Relaxed structures: P6/mmm YCo5(11-21) on Pm-3m RbCaF3(100)

1 cell of YCo5(11-21) on 2 of RbCaF3(100), with [2-1-1-3] along [011]; the film is strained by +4.1% and −3.6% in the plane and −0.3% along its normal. The learned potential PET-MAD placed the film on the substrate, for up to three pairs of terminations. DFT then relaxed up to 6 Å on each side of the interface, with the rest of the substrate held and the rest of the film rigid, and the same atoms of each slab alone.

The interface (10 Ca, 30 Co, 30 F, 10 Rb and 6 Y atoms), relaxed in r2SCAN+rVV10:
86
Lattice="4.4376 4.4376 0 -4.4376 4.4376 0 0 0 48" pbc="T T F"
F -2.22 2.223 7.164
F 2.217 2.223 7.164
Rb -0.002 4.436 7.383
Rb 4.436 4.436 7.383
F -0.004 2.214 9.4
Ca 2.214 2.217 9.367
F -2.224 4.437 9.403
F 2.213 4.437 9.403
F -0.004 6.652 9.4
Ca 2.214 6.655 9.367
F -2.218 2.222 11.599
F 2.219 2.222 11.599
Rb -0.006 4.434 11.63
Rb 4.432 4.434 11.63
Ca -2.219 2.219 13.814
F 0 2.219 13.814
Ca 2.219 2.219 13.814
F -2.219 4.438 13.814
F 2.219 4.438 13.814
F 0 6.657 13.814
Rb 0 0 16.033
F -2.219 2.219 16.033
F 2.219 2.219 16.033
Rb 0 4.438 16.033
Ca -2.219 2.219 18.252
F 0 2.219 18.252
Ca 2.219 2.219 18.252
F -2.219 4.438 18.252
F 2.219 4.438 18.252
F 0 6.657 18.252
Rb 0 0 20.471
F -2.219 2.219 20.471
F 2.219 2.219 20.471
Rb 0 4.438 20.471
Ca -2.219 2.219 22.69
F 0 2.219 22.69
Ca 2.219 2.219 22.69
F -2.219 4.438 22.69
F 2.219 4.438 22.69
F 0 6.657 22.69
Rb 0.121 4.428 24.816
Rb 4.314 4.424 24.819
F 2.212 2.484 24.898
F 2.219 6.358 24.904
F -2.218 4.4 26.267
Ca -2.219 6.419 27.035
F 0.004 2.196 27.094
Ca -2.222 2.377 27.066
F -0.008 6.645 27.075
F 2.213 4.4 27.302
Co -0.043 2.18 29.414
Co 0.018 6.615 29.419
Y 2.211 4.299 29.491
Co -3.588 4.486 29.58
Co -0.863 4.485 29.581
Co -2.226 2.765 30.392
Co -0.759 1.238 31.505
Co -0.026 3.462 31.493
Y -2.225 5.689 31.533
Co 0.747 5.676 31.508
Co 0.014 7.899 31.491
Co 2.213 4.073 32.584
Co -0.001 0.27 33.576
Y -2.226 2.491 33.61
Co 0.767 2.505 33.625
Co -0.015 4.708 33.577
Co -0.782 6.941 33.624
Co -2.227 5.327 34.662
Co -0.008 1.524 35.698
Co -3.706 3.742 35.698
Co -0.748 3.742 35.698
Y 2.21 3.742 35.698
Co -0.008 5.961 35.698
Co 2.211 6.596 36.734
Co -0.008 2.793 37.771
Y -2.227 5.011 37.771
Co 0.731 5.011 37.771
Co 3.69 5.011 37.771
Co -0.008 7.23 37.771
Co 2.211 3.427 38.807
Co 0.731 1.843 39.843
Co -0.008 4.062 39.843
Co -0.748 6.28 39.843
Y 2.211 6.28 39.843
Co -0.008 8.499 39.843
Co -2.227 4.696 40.88

The strained slab of P6/mmm YCo5(11-21) alone (30 Co and 6 Y atoms), relaxed in r2SCAN+rVV10:
36
Lattice="4.4376 4.4376 0 -4.4376 4.4376 0 0 0 25.6" pbc="T T F"
Co -3.605 4.42 7.116
Co -0.848 4.42 7.115
Y 2.211 4.355 7.075
Co 0.036 2.173 7.166
Co -0.052 6.611 7.166
Co -2.227 2.793 8.049
Co -0.784 1.244 9.142
Co 0.006 3.461 9.103
Y -2.226 5.636 9.138
Co 0.769 5.681 9.142
Co -0.021 7.899 9.104
Co 2.211 4.068 10.186
Co -0.013 0.273 11.208
Y -2.227 2.501 11.229
Co 0.779 2.499 11.242
Co -0.003 4.71 11.208
Co -0.795 6.937 11.242
Co -2.227 5.34 12.282
Co -0.008 1.537 13.318
Co -3.706 3.756 13.318
Co -0.747 3.756 13.318
Y 2.211 3.756 13.318
Co -0.008 5.975 13.318
Co 2.211 6.609 14.354
Co -0.008 2.806 15.391
Y -2.227 5.025 15.391
Co 0.732 5.025 15.391
Co 3.69 5.025 15.391
Co -0.008 7.244 15.391
Co 2.211 3.441 16.427
Co 0.732 1.857 17.464
Co -0.008 4.075 17.464
Co -0.747 6.294 17.464
Y 2.211 6.294 17.464
Co -0.008 8.513 17.464
Co -2.227 4.71 18.5

The interface (10 Ca, 30 Co, 30 F, 10 Rb and 6 Y atoms), relaxed in r2SCAN+rVV10:
86
Lattice="4.4376 4.4376 0 -4.4376 4.4376 0 0 0 48" pbc="T T F"
F -2.22 2.223 7.383
F 2.217 2.223 7.383
Rb -0.002 4.436 7.602
Rb 4.436 4.436 7.602
F -0.004 2.214 9.618
Ca 2.214 2.217 9.585
F -2.224 4.437 9.622
F 2.213 4.437 9.622
F -0.004 6.652 9.618
Ca 2.214 6.655 9.585
F -2.218 2.222 11.818
F 2.219 2.222 11.818
Rb -0.006 4.434 11.849
Rb 4.432 4.434 11.849
Ca -2.219 2.219 14.033
F 0 2.219 14.033
Ca 2.219 2.219 14.033
F -2.219 4.438 14.033
F 2.219 4.438 14.033
F 0 6.657 14.033
Rb 0 0 16.252
F -2.219 2.219 16.252
F 2.219 2.219 16.252
Rb 0 4.438 16.252
Ca -2.219 2.219 18.471
F 0 2.219 18.471
Ca 2.219 2.219 18.471
F -2.219 4.438 18.471
F 2.219 4.438 18.471
F 0 6.657 18.471
Rb 0 0 20.69
F -2.219 2.219 20.69
F 2.219 2.219 20.69
Rb 0 4.438 20.69
Ca -2.219 2.219 22.908
F 0 2.219 22.908
Ca 2.219 2.219 22.908
F -2.219 4.438 22.908
F 2.219 4.438 22.908
F 0 6.657 22.908
Rb -0.008 4.449 25.004
Rb -0.006 0.021 25.06
F -2.055 2.196 25.113
F 2.052 2.198 25.112
F -2.053 4.429 26.93
F 2.028 4.429 26.933
F -0.011 7.063 27.239
Ca -2.233 6.64 27.303
Ca 2.211 6.641 27.303
F -0.012 1.91 27.927
Co -0.014 7.458 29.267
Y -0.015 1.553 30.145
Co -2.358 3.825 30.332
Co 2.327 3.825 30.332
Co -1.4 6.007 30.36
Co 1.37 6.007 30.36
Co -0.016 4.349 31.278
Co -1.443 2.81 32.323
Co 1.41 2.809 32.323
Co -2.235 5.033 32.379
Co 2.202 5.032 32.379
Y -0.016 7.289 32.371
Co -0.017 1.238 33.4
Y -0.017 4.061 34.424
Co -2.231 6.281 34.43
Co 2.197 6.281 34.43
Co -2.992 4.071 34.457
Co 2.958 4.071 34.458
Co -0.017 6.912 35.497
Y -0.017 0.889 36.534
Co -2.236 3.108 36.534
Co 2.202 3.108 36.534
Co -1.496 5.327 36.534
Co 1.462 5.327 36.534
Co -0.017 3.743 37.57
Co -1.496 2.159 38.606
Co 1.462 2.159 38.606
Co -2.236 4.377 38.606
Co 2.202 4.377 38.606
Y -0.017 6.596 38.606
Co -0.017 0.574 39.643
Co -2.975 3.428 40.679
Y -0.017 3.428 40.679
Co 2.942 3.427 40.679
Co -2.236 5.646 40.679
Co 2.202 5.646 40.679

The strained slab of P6/mmm YCo5(11-21) alone (30 Co and 6 Y atoms), relaxed in r2SCAN+rVV10:
36
Lattice="4.4376 4.4376 0 -4.4376 4.4376 0 0 0 25.6" pbc="T T F"
Co -0.014 7.525 7.127
Y -0.014 1.614 8.052
Co -1.371 5.962 8.112
Co 1.342 5.962 8.112
Co -2.39 3.821 8.173
Co 2.361 3.822 8.173
Co -0.014 4.35 9.12
Co -1.454 2.828 10.167
Co 1.425 2.828 10.167
Co -2.233 5.052 10.185
Co 2.204 5.052 10.185
Y -0.014 7.267 10.187
Co -0.014 1.242 11.218
Co -2.99 4.082 12.266
Y -0.014 4.072 12.27
Co 2.961 4.082 12.266
Co -2.227 6.293 12.259
Co 2.198 6.293 12.259
Co -0.014 6.934 13.318
Y -0.014 0.912 14.354
Co -2.233 3.131 14.354
Co 2.204 3.131 14.354
Co -1.494 5.35 14.354
Co 1.465 5.35 14.354
Co -0.014 3.765 15.391
Co -1.494 2.181 16.427
Co 1.465 2.181 16.427
Co -2.233 4.4 16.427
Co 2.204 4.4 16.427
Y -0.014 6.619 16.427
Co -0.014 0.597 17.464
Co -2.973 3.45 18.5
Y -0.014 3.45 18.5
Co 2.944 3.45 18.5
Co -2.233 5.669 18.5
Co 2.204 5.669 18.5
